Relaxed structures from a DFT study of a Si vacancy near the interface of SiO2 on the polar faces of 4H-SiC

They can include metastable forms and reference structures, such as a clean host or a free molecule. Learned potentials proposed many of the starting structures, and made any amorphous part.

A periodic cell (C91H8O63Si119, net moment 2 μB), relaxed in r2SCAN:
281
Lattice="11.0972 0 0 -0.4268 11.089 0 -0.8096 0.6209 25.9901" pbc="T T T"
C 4.057 4.625 0.504
C 4.927 1.624 0.643
C 3.166 7.615 0.625
C 7.957 1.031 0.731
C 0.968 5.291 0.726
C 6.154 6.853 0.698
C 8.272 9.016 0.698
C 10.846 0.1 0.759
C 1.881 2.371 0.756
C 10.01 3.041 0.781
C 7.029 3.879 0.774
C 9.179 6.056 0.812
C 0.179 8.277 0.8
C 5.299 9.805 0.778
C 2.313 10.549 0.754
Si 3.621 2.888 1.231
Si 2.749 5.843 1.169
Si 6.591 2.164 1.342
Si 5.735 5.12 1.293
Si 7.85 7.31 1.35
Si 4.873 8.075 1.33
Si 1.891 8.807 1.34
Si 7.029 10.31 1.266
Si 1.455 0.65 1.375
Si 0.601 3.569 1.381
Si 8.733 4.307 1.387
Si -0.23 6.574 1.434
Si 9.979 9.487 1.374
Si 4.029 11.032 1.357
Si 9.629 1.353 1.489
C 2.746 5.833 3.125
C 6.588 2.139 3.229
C 3.615 2.888 3.16
C 5.725 5.101 3.194
C 7.872 7.307 3.233
C 4.874 8.061 3.215
C 1.9 8.794 3.23
C 7.03 10.3 3.188
C 4.03 11.024 3.236
C 1.464 0.657 3.256
C 9.599 1.375 3.324
C 0.614 3.599 3.261
C 8.731 4.345 3.261
C -0.227 6.56 3.288
C 9.995 9.508 3.257
Si 5.305 3.376 3.839
Si 2.336 4.115 3.82
Si 4.444 6.331 3.823
Si 6.588 8.559 3.836
Si 6.166 0.416 3.856
Si 3.18 1.167 3.853
Si 0.206 1.884 3.917
Si 8.293 2.619 3.882
Si 10.44 4.833 3.893
Si 7.435 5.583 3.855
Si 1.49 7.061 3.852
Si 9.577 7.791 3.891
Si 3.602 9.295 3.863
Si 0.614 10.015 3.878
Si 8.722 10.738 3.895
C 6.165 0.404 5.749
C 5.309 3.371 5.741
C 2.339 4.116 5.733
C 4.449 6.333 5.728
C 6.587 8.552 5.738
C 3.18 1.163 5.757
C 0.197 1.887 5.792
C 8.291 2.613 5.761
C 10.437 4.838 5.775
C 7.44 5.584 5.751
C 1.486 7.062 5.751
C 9.58 7.794 5.777
C 3.602 9.293 5.757
C 0.616 10.019 5.774
C 8.72 10.741 5.776
Si 1.478 0.659 6.402
Si 9.575 1.381 6.384
Si 6.579 2.125 6.374
Si 3.609 2.884 6.384
Si 0.637 3.619 6.383
Si 8.725 4.354 6.372
Si 5.725 5.102 6.362
Si 2.757 5.835 6.386
Si -0.239 6.562 6.391
Si 7.873 7.305 6.38
Si 4.88 8.057 6.374
Si 1.901 8.788 6.393
Si 10.006 9.52 6.403
Si 7.011 10.266 6.397
Si 4.032 11.015 6.388
C 8.678 4.135 8.204
C 5.72 5.105 8.244
C -0.052 6.619 8.236
C 7.734 7.446 8.223
C 1.479 0.664 8.293
C 9.581 1.363 8.256
C 6.561 2.107 8.256
C 3.611 2.878 8.285
C 0.648 3.616 8.26
C 2.767 5.831 8.284
C 4.867 8.061 8.269
C 1.905 8.802 8.284
C 10.01 9.529 8.286
C 7.008 10.286 8.288
C 4.029 11.013 8.286
Si 6.961 3.842 8.84
Si 7.87 0.918 8.913
Si 4.872 1.639 8.938
Si 1.911 2.393 8.926
Si 10.059 3.077 8.854
Si 4.033 4.6 8.921
Si 1.058 5.324 8.93
Si 6.144 6.819 8.906
Si 3.175 7.562 8.921
Si 0.191 8.309 8.92
Si 8.303 9.055 8.92
Si 5.305 9.779 8.923
Si 2.332 10.521 8.919
Si -0.66 11.253 8.91
C 10.06 3.087 10.708
C 6.97 3.847 10.684
C 9.162 6.129 10.732
C 7.876 0.931 10.824
C 1.909 2.411 10.834
C 4.037 4.61 10.829
C 1.061 5.34 10.83
C 6.151 6.834 10.794
C 3.186 7.572 10.829
C 0.198 8.315 10.801
C 8.296 9.068 10.805
C 5.307 9.788 10.83
C 2.328 10.53 10.809
C -0.664 11.277 10.802
C 4.876 1.651 10.868
Si 8.731 4.358 11.003
Si 1.474 0.68 11.418
Si 9.589 1.426 11.449
Si 6.6 2.167 11.445
Si 5.767 5.097 11.396
Si -0.237 6.578 11.373
Si 7.867 7.325 11.362
Si 1.899 8.81 11.43
Si 10.014 9.554 11.409
Si 7.016 10.292 11.445
Si 3.601 2.904 11.505
Si 0.607 3.623 11.463
Si 2.768 5.847 11.464
Si 4.894 8.067 11.471
Si 4.021 11.003 11.485
C 8.752 4.404 12.76
C 1.477 0.689 13.276
C 5.815 5.093 13.273
C -0.279 6.557 13.289
C 7.899 7.296 13.273
C 1.881 8.811 13.306
C 10.017 9.578 13.276
C 7.019 10.298 13.334
C 9.584 1.471 13.424
C 6.622 2.195 13.375
C 0.567 3.638 13.412
C 2.786 5.87 13.371
C 4.917 8.068 13.415
C 4.021 10.994 13.409
C 3.585 2.931 13.471
Si 8.359 2.906 13.83
Si 10.201 4.818 13.821
Si 7.637 5.466 13.768
Si 9.595 7.832 13.845
Si 4.556 6.311 13.934
Si 1.424 7.087 13.903
Si 0.618 10.058 13.899
Si 8.726 10.796 13.937
Si 6.171 0.446 13.968
Si 3.164 1.159 13.973
Si 0.225 1.888 14
Si 5.352 3.426 13.968
Si 6.66 8.545 13.967
Si 3.558 9.23 14.045
Si 2.248 4.206 14.052
C 8.717 4.417 15.088
H 1.248 7.15 15.35
O 9.535 7.956 15.478
O 0.67 10.224 15.547
O 6.056 0.456 15.584
O 2.957 1.04 15.606
O 5.52 3.633 15.601
O 4.795 6.172 15.563
O 6.989 8.576 15.6
O 8.733 10.535 15.57
O 0.426 1.671 15.663
O 1.992 4.485 15.67
O 3.327 8.955 15.663
Si 8.489 9.021 16.135
Si 1.53 0.558 16.234
H 8.69 4.428 16.175
Si 5.19 4.921 16.529
Si 6.22 0.759 17.148
H 10.396 1.754 17.102
Si 2.4 5.138 17.107
O 2.442 6.755 17.1
Si 3.078 8.252 17.12
O 7.446 1.796 17.318
O 3.882 4.574 17.416
O 6.28 5.289 17.659
O 8.76 8.969 17.702
O 1.651 0.426 17.835
O 4.883 1.462 17.753
O 4.541 8.183 17.791
O 6.08 10.412 17.86
O 10.01 1.529 17.961
O 2.089 9.112 18.073
O 1.502 4.587 18.335
Si 8.603 2.162 18.387
O 8.728 3.785 18.508
Si 5.581 9.074 18.635
O 8.956 6.491 18.695
Si 8.395 7.996 18.936
Si 1.479 10.334 18.946
O 6.782 8.073 19.041
Si 4.558 2.223 19.152
O 2.995 2.608 19.287
Si 5.888 5.047 19.255
O 5.493 3.491 19.416
Si 8.708 5.085 19.478
Si 1.883 3.708 19.66
H 4.838 5.943 19.729
O 0.064 10.026 19.655
O 8.151 1.466 19.78
O 4.857 9.563 19.98
O 7.235 5.239 20.134
O 0.529 2.999 20.2
O 2.508 10.676 20.172
O 4.972 1.171 20.299
O 9.047 8.597 20.273
O 9.807 4.875 20.638
Si 4.061 10.771 20.674
Si 10.089 9.701 20.819
O 2.434 4.659 20.883
Si 8.663 1.175 21.28
Si -0.517 3.608 21.294
O 9.249 10.995 21.309
O 9.519 2.484 21.729
O 1.048 6.707 21.754
O -0.237 9.032 22.078
O 7.348 0.937 22.215
Si 1.649 5.256 22.178
O 4.52 10.668 22.226
O 0.407 4.226 22.498
Si 0.188 7.642 22.759
Si 5.622 11.523 23.071
O 9.961 6.795 23.202
O 2.528 5.519 23.512
O 5.217 1.568 23.836
O 8.833 4.454 24.097
O 1.134 7.916 24.05
O 4.093 3.694 24.219
O 9.765 2.024 24.315
O 5.079 5.98 24.312
O 3.932 8.17 24.268
O 6.673 8.239 24.277
O 2.388 10.108 24.333
O 8.706 10.366 24.33
O 6.16 10.647 24.305
O -0.004 11.226 24.329
O 2.615 1.574 24.363
Si 9.588 5.872 24.47
Si 3.674 5.172 24.609
Si 4.067 2.199 24.75
Si 5.318 7.504 24.82
Si 2.438 8.553 24.766
Si 7.313 9.662 24.834
Si 1.495 11.309 24.901
Si 9.63 11.616 24.884
Si 8.797 3.115 25.043
O 7.444 2.132 25.322
O -0.096 5.659 25.284
O 8.544 6.757 25.353
H 0.989 3.005 25.651
H 6.251 4.49 25.669
H -0.651 8.85 25.695
H 4.457 10.436 25.676

A periodic cell (C91H8O63Si119, charge -2, net moment 2 μB), relaxed in r2SCAN:
281
Lattice="11.0972 0 0 -0.4268 11.089 0 -0.8096 0.6209 25.9901" pbc="T T T"
C 4.057 4.624 0.508
C 4.927 1.623 0.644
C 3.165 7.613 0.628
C 7.956 1.03 0.734
C 0.968 5.289 0.733
C 6.154 6.85 0.702
C 8.271 9.014 0.7
C 10.846 0.098 0.761
C 1.88 2.371 0.761
C 10.01 3.041 0.783
C 7.03 3.879 0.777
C 9.178 6.054 0.817
C 0.177 8.274 0.802
C 5.299 9.803 0.779
C 2.312 10.548 0.756
Si 3.619 2.886 1.244
Si 2.748 5.841 1.185
Si 5.737 5.117 1.308
Si 4.873 8.073 1.342
Si 7.029 10.309 1.279
Si 1.454 0.649 1.387
Si 6.593 2.164 1.355
Si 0.6 3.568 1.397
Si 8.733 4.306 1.404
Si -0.231 6.571 1.449
Si 7.851 7.307 1.365
Si 1.888 8.805 1.352
Si 9.979 9.485 1.386
Si 4.029 11.029 1.367
Si 9.628 1.353 1.5
C 2.746 5.831 3.125
C 6.588 2.138 3.23
C 3.615 2.886 3.162
C 5.726 5.099 3.198
C 7.872 7.304 3.237
C 4.873 8.059 3.215
C 1.899 8.792 3.23
C 7.03 10.299 3.187
C 4.03 11.022 3.237
C 1.463 0.655 3.259
C 9.599 1.373 3.325
C 0.611 3.599 3.267
C 8.731 4.342 3.266
C -0.228 6.557 3.293
C 9.995 9.506 3.258
Si 2.333 4.114 3.834
Si 4.444 6.328 3.836
Si 6.588 8.556 3.848
Si 6.167 0.416 3.868
Si 3.18 1.165 3.864
Si 0.204 1.884 3.931
Si 8.294 2.618 3.905
Si 5.306 3.374 3.852
Si 10.434 4.833 3.925
Si 7.439 5.578 3.881
Si 1.488 7.058 3.87
Si 9.579 7.788 3.911
Si 3.601 9.292 3.874
Si 0.613 10.012 3.891
Si 8.723 10.737 3.907
C 6.164 0.401 5.75
C 5.309 3.369 5.743
C 2.337 4.115 5.734
C 4.448 6.33 5.729
C 1.482 7.06 5.748
C 6.587 8.55 5.733
C 3.18 1.161 5.758
C 0.195 1.886 5.795
C 8.291 2.615 5.761
C 10.43 4.839 5.79
C 7.442 5.579 5.76
C 9.582 7.794 5.779
C 3.601 9.29 5.759
C 0.616 10.018 5.776
C 8.721 10.739 5.777
Si 1.474 0.658 6.411
Si 9.568 1.384 6.398
Si 6.587 2.124 6.388
Si 3.608 2.885 6.392
Si 0.626 3.625 6.398
Si 5.732 5.102 6.375
Si 2.752 5.838 6.397
Si 7.878 7.299 6.401
Si 4.884 8.053 6.381
Si 1.899 8.78 6.405
Si 10.004 9.513 6.415
Si 7.012 10.261 6.404
Si 4.033 11.012 6.396
Si 8.723 4.353 6.472
Si -0.245 6.561 6.452
C 5.724 5.095 8.245
C 7.75 7.44 8.218
C 1.48 0.665 8.294
C 9.588 1.353 8.26
C 6.546 2.098 8.26
C 3.605 2.877 8.286
C 0.635 3.62 8.262
C 8.682 4.203 8.261
C 2.763 5.825 8.288
C -0.112 6.619 8.258
C 4.872 8.054 8.271
C 1.908 8.809 8.288
C 10.018 9.526 8.289
C 7.011 10.283 8.29
C 4.027 11.009 8.287
Si 10.001 3.109 8.829
Si 7.016 3.837 8.818
Si 7.87 0.92 8.903
Si 4.873 1.638 8.931
Si 1.896 2.404 8.919
Si 4.037 4.603 8.912
Si 1.013 5.358 8.911
Si 6.173 6.81 8.896
Si 3.173 7.559 8.912
Si 0.184 8.27 8.906
Si 8.309 9.034 8.912
Si 5.31 9.774 8.916
Si 2.33 10.517 8.914
Si -0.665 11.249 8.904
C 10.058 3.093 10.699
C 6.97 3.85 10.676
C 7.876 0.933 10.821
C 1.908 2.412 10.83
C 4.036 4.612 10.825
C 1.055 5.347 10.828
C 9.173 6.17 10.759
C 6.16 6.835 10.793
C 3.189 7.572 10.827
C 0.206 8.32 10.802
C 8.296 9.073 10.805
C 5.309 9.788 10.828
C 2.33 10.532 10.809
C -0.664 11.279 10.801
C 4.877 1.652 10.865
Si 8.741 4.405 10.963
Si 1.472 0.682 11.407
Si 9.59 1.441 11.43
Si 6.606 2.18 11.43
Si 0.597 3.629 11.438
Si 5.774 5.093 11.377
Si 2.759 5.845 11.448
Si -0.256 6.584 11.368
Si 7.889 7.321 11.361
Si 1.897 8.809 11.419
Si 10.018 9.551 11.397
Si 7.022 10.295 11.434
Si 3.6 2.905 11.489
Si 4.9 8.062 11.457
Si 4.023 11.005 11.473
C 8.744 4.375 12.74
C 1.477 0.687 13.275
C 5.814 5.09 13.268
C -0.272 6.553 13.305
C 7.893 7.296 13.288
C 1.883 8.809 13.305
C 10.016 9.572 13.276
C 7.019 10.295 13.334
C 9.584 1.467 13.422
C 6.621 2.189 13.373
C 0.566 3.636 13.407
C 2.786 5.868 13.366
C 4.917 8.066 13.415
C 4.022 10.992 13.407
C 3.585 2.929 13.465
Si 7.644 5.454 13.75
Si 8.361 2.908 13.819
Si 10.191 4.813 13.801
Si 9.595 7.822 13.844
Si 4.556 6.306 13.918
Si 1.424 7.082 13.9
Si 0.617 10.053 13.888
Si 8.729 10.796 13.925
Si 6.173 0.446 13.954
Si 3.164 1.159 13.961
Si 0.22 1.889 13.985
Si 5.353 3.423 13.951
Si 2.246 4.204 14.034
Si 6.661 8.54 13.964
Si 3.559 9.228 14.03
C 8.718 4.413 15.086
H 1.284 7.162 15.351
O 9.534 7.961 15.486
O 0.674 10.219 15.545
O 6.057 0.454 15.581
O 2.959 1.043 15.602
O 5.511 3.624 15.597
O 4.784 6.17 15.561
O 6.981 8.591 15.612
O 8.734 10.544 15.569
O 0.421 1.668 15.662
O 2.006 4.481 15.668
O 3.336 8.962 15.664
Si 8.486 9.029 16.122
Si 1.53 0.558 16.215
H 8.695 4.439 16.173
Si 5.189 4.917 16.51
Si 6.213 0.765 17.135
H 10.383 1.727 17.065
Si 2.41 5.137 17.093
O 2.451 6.754 17.118
Si 3.081 8.253 17.106
O 7.434 1.806 17.328
O 3.891 4.575 17.424
O 6.281 5.283 17.649
O 4.876 1.469 17.748
O 8.757 8.981 17.698
O 1.652 0.426 17.826
O 4.54 8.188 17.797
O 10.01 1.54 17.941
O 6.072 10.428 17.872
O 2.092 9.108 18.074
O 1.509 4.591 18.331
Si 8.604 2.164 18.378
O 8.728 3.785 18.521
Si 5.579 9.081 18.63
O 8.954 6.497 18.699
Si 8.394 8.007 18.925
Si 1.483 10.337 18.932
O 6.782 8.082 19.043
Si 4.556 2.227 19.145
Si 5.881 5.049 19.238
O 2.992 2.608 19.296
O 5.487 3.495 19.424
Si 8.7 5.091 19.478
Si 1.883 3.716 19.654
H 4.835 5.948 19.715
O 0.073 10.029 19.657
O 8.165 1.464 19.775
O 4.861 9.563 19.985
O 7.224 5.246 20.128
O 0.523 3.013 20.194
O 2.511 10.681 20.163
O 4.975 1.173 20.291
O 9.049 8.602 20.267
O 9.794 4.883 20.646
Si 4.063 10.775 20.669
Si -1.004 9.701 20.816
O 2.432 4.661 20.884
Si 8.667 1.175 21.278
Si -0.521 3.616 21.293
O 9.255 10.996 21.309
O 9.521 2.486 21.726
O 1.045 6.704 21.755
O -0.239 9.025 22.076
O 7.347 0.939 22.206
Si 1.651 5.256 22.183
O 4.519 10.678 22.222
O 0.408 4.225 22.495
Si 0.186 7.638 22.766
Si 5.622 11.528 23.073
O 9.959 6.792 23.206
O 2.53 5.517 23.513
O 5.217 1.575 23.831
O 1.138 7.915 24.048
O 8.841 4.448 24.094
O 4.085 3.692 24.217
O 9.762 2.02 24.315
O 5.074 5.981 24.309
O 3.93 8.17 24.27
O 6.666 8.242 24.276
O 2.381 10.104 24.332
O 8.704 10.367 24.329
O 6.163 10.648 24.297
O -0.004 11.229 24.328
O 2.621 1.566 24.36
Si 9.586 5.869 24.481
Si 3.673 5.17 24.622
Si 4.067 2.199 24.76
Si 5.316 7.502 24.832
Si 2.438 8.552 24.779
Si 7.312 9.662 24.844
Si 1.494 11.307 24.911
Si 9.63 11.615 24.895
Si 8.799 3.113 25.053
O 7.444 2.134 25.32
O -0.095 5.667 25.286
O 8.533 6.747 25.352
H 0.986 3.005 25.656
H 6.255 4.49 25.674
H -0.653 8.846 25.698
H 4.456 10.434 25.677

A periodic cell (C91H8O63Si119, net moment 2 μB), relaxed in r2SCAN:
281
Lattice="11.0972 0 0 -0.4268 11.089 0 -0.8096 0.6209 25.9901" pbc="T T T"
C 4.038 4.621 0.519
C 3.15 7.607 0.641
C 7.939 1.022 0.747
C 4.91 1.617 0.656
C 0.949 5.283 0.748
C 6.138 6.845 0.713
C 8.255 9.007 0.709
C 10.828 0.093 0.771
C 1.858 2.369 0.778
C 9.99 3.035 0.801
C 7.011 3.872 0.793
C 9.161 6.046 0.832
C 0.16 8.261 0.824
C 5.284 9.797 0.787
C 2.293 10.539 0.767
Si 3.601 2.882 1.242
Si 2.729 5.837 1.187
Si 5.718 5.114 1.31
Si 4.859 8.068 1.344
Si 7.013 10.299 1.279
Si 1.436 0.644 1.387
Si 6.574 2.156 1.359
Si 0.576 3.566 1.411
Si 8.714 4.298 1.41
Si 7.833 7.301 1.366
Si 1.873 8.795 1.357
Si 9.962 9.479 1.385
Si 4.011 11.023 1.365
Si 9.61 1.347 1.506
Si -0.251 6.558 1.465
C 2.72 5.829 3.142
C 6.572 2.129 3.247
C 3.594 2.884 3.169
C 5.706 5.097 3.212
C 7.857 7.295 3.249
C 4.862 8.054 3.23
C 1.881 8.779 3.248
C 7.015 10.285 3.2
C 4.011 11.014 3.243
C 1.446 0.652 3.266
C 9.579 1.371 3.342
C 0.581 3.6 3.297
C 8.704 4.334 3.285
C -0.256 6.539 3.324
C 9.98 9.501 3.265
Si 5.285 3.369 3.847
Si 2.312 4.111 3.834
Si 4.419 6.326 3.832
Si 6.149 0.402 3.859
Si 3.164 1.161 3.858
Si 0.188 1.878 3.933
Si 8.275 2.616 3.912
Si 7.419 5.574 3.886
Si 1.457 7.049 3.883
Si 9.559 7.786 3.903
Si 6.58 8.542 3.859
Si 3.586 9.285 3.873
Si 0.6 10.009 3.886
Si 8.707 10.73 3.902
Si 10.387 4.819 3.959
C 6.147 0.378 5.745
C 5.293 3.366 5.744
C 2.313 4.115 5.741
C 4.412 6.335 5.729
C 3.17 1.159 5.759
C 0.183 1.883 5.805
C 8.267 2.591 5.795
C 7.416 5.581 5.782
C 1.433 7.049 5.792
C 9.567 7.8 5.778
C 6.593 8.528 5.773
C 3.59 9.279 5.766
C 0.61 10.018 5.779
C 8.711 10.732 5.778
C 10.352 4.817 5.879
Si 1.471 0.658 6.405
Si 9.565 1.368 6.386
Si 6.555 2.095 6.362
Si 3.593 2.882 6.383
Si 0.611 3.617 6.399
Si 5.69 5.113 6.353
Si 2.723 5.834 6.394
Si -0.296 6.559 6.439
Si 7.888 7.29 6.414
Si 4.877 8.047 6.38
Si 1.887 8.78 6.4
Si 10.002 9.522 6.402
Si 7.006 10.253 6.397
Si 4.019 11.003 6.388
Si 8.593 4.288 6.559
C 9.583 1.349 8.249
C 6.572 2.089 8.233
C 5.681 5.133 8.224
C 1.489 0.671 8.293
C 3.62 2.885 8.278
C 0.671 3.624 8.265
C 2.703 5.852 8.288
C -0.395 6.606 8.341
C 8.031 7.268 8.323
C 4.923 8.049 8.27
C 1.914 8.792 8.285
C 10.028 9.546 8.28
C 7.02 10.267 8.283
C 4.035 11.01 8.283
Si 6.976 3.858 8.67
Si 10.1 3.039 8.833
Si 7.88 0.906 8.902
Si 4.882 1.647 8.928
Si 1.928 2.4 8.928
Si 4.004 4.617 8.913
Si 0.979 5.36 8.932
Si 6.228 6.815 8.895
Si 3.2 7.562 8.919
Si 0.197 8.32 8.915
Si 8.326 9.059 8.91
Si 5.318 9.779 8.918
Si 2.338 10.522 8.917
Si -0.646 11.26 8.909
C 9.275 6.563 8.972
C 9.194 6.199 10.456
C 7.036 3.878 10.556
C 10.08 3.098 10.686
C 7.896 0.934 10.803
C 4.898 1.668 10.849
C 1.928 2.42 10.829
C 4.052 4.62 10.811
C 1.06 5.354 10.827
C 6.183 6.848 10.777
C 3.206 7.58 10.822
C 0.214 8.328 10.795
C 8.315 9.076 10.794
C 5.324 9.797 10.821
C 2.345 10.541 10.805
C -0.648 11.289 10.796
Si 8.774 4.409 10.961
Si 5.802 5.103 11.334
Si 7.903 7.327 11.35
Si 1.489 0.69 11.413
Si 9.604 1.439 11.435
Si 6.635 2.194 11.386
Si -0.243 6.593 11.364
Si 1.916 8.819 11.423
Si 10.03 9.566 11.402
Si 7.034 10.3 11.433
Si 3.62 2.915 11.493
Si 0.623 3.631 11.45
Si 2.779 5.855 11.45
Si 4.916 8.074 11.457
Si 4.041 11.017 11.474
C 8.768 4.42 12.71
C 5.839 5.094 13.221
C 7.924 7.299 13.249
C 1.493 0.698 13.269
C 6.645 2.214 13.322
C -0.275 6.564 13.266
C 1.897 8.818 13.297
C 10.032 9.588 13.268
C 7.037 10.307 13.319
C 9.598 1.483 13.407
C 0.579 3.646 13.398
C 2.799 5.876 13.355
C 4.937 8.073 13.397
C 4.039 11.005 13.396
C 3.603 2.939 13.456
Si 7.655 5.469 13.733
Si 8.377 2.931 13.785
Si 10.208 4.825 13.793
Si 9.611 7.841 13.834
Si 6.192 0.466 13.939
Si 5.375 3.435 13.932
Si 4.578 6.313 13.899
Si 1.433 7.091 13.883
Si 6.68 8.55 13.945
Si 0.635 10.067 13.891
Si 8.742 10.808 13.925
Si 3.181 1.168 13.964
Si 0.238 1.897 13.989
Si 2.263 4.213 14.037
Si 3.577 9.237 14.031
C 8.727 4.428 15.056
H 1.248 7.148 15.33
O 4.828 6.169 15.526
O 9.553 7.964 15.466
O 0.686 10.231 15.538
O 6.083 0.503 15.556
O 2.969 1.051 15.597
O 5.552 3.638 15.565
O 7.01 8.579 15.579
O 8.747 10.545 15.558
O 0.436 1.677 15.653
O 2.002 4.49 15.655
O 3.348 8.965 15.65
H 8.697 4.44 16.143
Si 8.505 9.029 16.12
Si 1.542 0.567 16.224
Si 5.215 4.92 16.497
Si 6.231 0.776 17.128
H 10.4 1.75 17.107
Si 2.421 5.143 17.087
O 2.467 6.76 17.074
Si 3.09 8.261 17.106
O 7.454 1.811 17.32
O 3.905 4.573 17.381
O 6.299 5.291 17.632
O 4.89 1.467 17.741
O 8.779 8.976 17.687
O 1.659 0.43 17.826
O 4.548 8.195 17.787
O 6.09 10.419 17.821
O 10.015 1.524 17.965
O 2.089 9.113 18.056
O 1.529 4.604 18.326
Si 8.611 2.167 18.391
O 8.745 3.789 18.508
Si 5.598 9.089 18.614
O 8.972 6.496 18.685
Si 8.41 8.002 18.921
Si 1.488 10.336 18.937
O 6.797 8.082 19.015
Si 4.568 2.233 19.139
Si 5.899 5.056 19.228
O 3.006 2.623 19.28
O 5.505 3.501 19.394
Si 8.718 5.093 19.472
Si 1.894 3.724 19.654
H 4.844 5.953 19.69
O 0.081 10.033 19.663
O 8.153 1.473 19.784
O 4.894 9.589 19.966
O 7.239 5.253 20.115
O 0.534 3.018 20.185
O 2.529 10.677 20.152
O 4.981 1.187 20.292
O 9.058 8.602 20.26
O 9.805 4.88 20.643
Si 4.079 10.783 20.661
Si -1.002 9.703 20.819
O 2.436 4.671 20.884
Si 8.666 1.178 21.284
Si -0.512 3.612 21.289
O 9.248 10.994 21.308
O 9.532 2.482 21.728
O 1.038 6.706 21.764
O -0.248 9.027 22.085
O 7.351 0.945 22.224
Si 1.647 5.259 22.182
O 4.525 10.677 22.216
O 0.411 4.222 22.496
Si 0.174 7.638 22.771
Si 5.62 11.527 23.075
O 9.949 6.79 23.22
O 2.521 5.52 23.519
O 5.207 1.564 23.844
O 8.82 4.449 24.114
O 1.118 7.911 24.064
O 4.074 3.688 24.234
O 9.746 2.019 24.328
O 5.067 5.971 24.329
O 3.916 8.162 24.283
O 6.657 8.232 24.289
O 2.374 10.101 24.346
O 8.694 10.357 24.343
O 6.151 10.643 24.307
O -0.02 11.223 24.341
O 2.603 1.565 24.378
Si 9.574 5.868 24.489
Si 3.66 5.167 24.622
Si 4.055 2.191 24.761
Si 5.303 7.496 24.835
Si 2.423 8.546 24.781
Si 7.298 9.655 24.845
Si 1.479 11.301 24.914
Si 9.613 11.611 24.897
Si 8.781 3.11 25.06
O 7.428 2.126 25.338
O -0.113 5.654 25.307
O 8.529 6.749 25.373
H 0.955 3.013 25.673
H 6.237 4.484 25.689
H -0.669 8.82 25.72
H 4.444 10.427 25.684
